Relaxed point defects in VTe4 (P4/mcc)

Each is one defect in a periodic cell, named by the atoms that it adds and removes. Nearby atoms may have rearranged, and its site needn't be the most stable one. Unless it was free, the lattice is the bulk crystal's, which may come from another functional.

One interstitial S atom (STe64V16, net moment 2.2 μB), relaxed in r2SCAN+rVV10 with the lattice free:
81
Lattice="0 -0.0001 -14.1643 -0.0219 -12.9037 -7.0821 -12.9072 12.8819 14.1642" pbc="T T T"
Te -0.973 -10.798 -17.768
V -0.062 -6.443 -15.972
Te -0.954 -8.464 -14.17
Te -4.416 -7.34 -14.17
Te -2.102 -5.541 -14.17
Te -0.961 -2.108 -14.17
V -6.451 -6.474 -12.393
V -0.062 -6.443 -12.367
V -0.283 -0.145 -12.151
Te -5.635 -2.081 -10.655
Te -0.973 -10.798 -10.572
Te -4.449 -5.587 -10.607
Te -7.407 -4.449 -10.614
Te -4.432 0.888 -10.627
Te -2.048 -7.319 -10.524
Te -0.914 -4.456 -10.53
Te -2.258 -1.02 -10.503
V -0.045 -0.01 -9.041
V -6.433 -0.014 -8.879
Te -0.736 -8.594 -7.088
Te -4.412 -7.369 -7.088
Te -2.081 -5.52 -7.088
Te -5.564 -4.59 -7.088
Te -7.209 -2.102 -7.088
Te -0.865 -1.978 -7.088
Te -10.082 -1.522 -7.088
Te -4.385 -0.877 -7.088
S -12.03 0.374 -7.088
Te -8.421 0.773 -7.088
Te -1.962 0.91 -7.088
Te -5.504 2.042 -7.088
Te -7.308 4.371 -7.088
V -6.433 -0.014 -5.297
V -0.045 -0.01 -5.134
Te -2.047 -7.319 -3.651
Te -2.258 -1.02 -3.673
Te -10.945 0.868 -3.663
Te -12.055 4.481 -3.651
Te -4.449 -5.586 -3.569
Te -0.914 -4.456 -3.645
Te -7.407 -4.449 -3.561
Te -8.53 -0.896 -3.571
Te -7.383 2.047 -3.567
Te -8.507 5.541 -3.581
Te -10.931 7.284 -3.603
Te -5.635 -2.081 -3.521
Te -4.432 0.888 -3.549
Te -5.564 4.375 -3.544
V -0.283 -0.145 -2.024
V -6.451 -6.474 -1.782
V -6.493 0.026 -1.783
V -6.483 6.389 -1.783
Te -5.579 -4.378 -0.005
Te -7.418 -1.98 -0.005
Te -4.491 -0.912 -0.005
Te -10.961 -0.834 -0.005
Te -2.149 0.815 -0.005
Te -8.533 0.906 -0.005
Te -12.116 2.006 -0.005
Te -5.581 2.073 -0.005
Te -7.383 4.378 -0.005
Te -10.94 5.507 -0.005
Te -8.554 7.268 -0.006
Te -12.074 8.472 -0.006
V -6.493 0.026 1.772
V -6.483 6.389 1.772
Te -5.564 4.375 3.533
Te -12.03 10.757 3.517
Te -8.53 -0.896 3.56
Te -7.383 2.047 3.556
Te -12.055 4.481 3.64
Te -8.507 5.541 3.57
Te -10.931 7.284 3.592
Te -10.945 0.868 3.652
V -12.916 6.467 5.585
Te -11.113 2.821 7.077
Te -10.757 5.735 7.077
Te -8.333 7.441 7.077
Te -11.966 8.586 7.077
V -12.916 6.467 8.568
Te -12.03 10.757 10.636
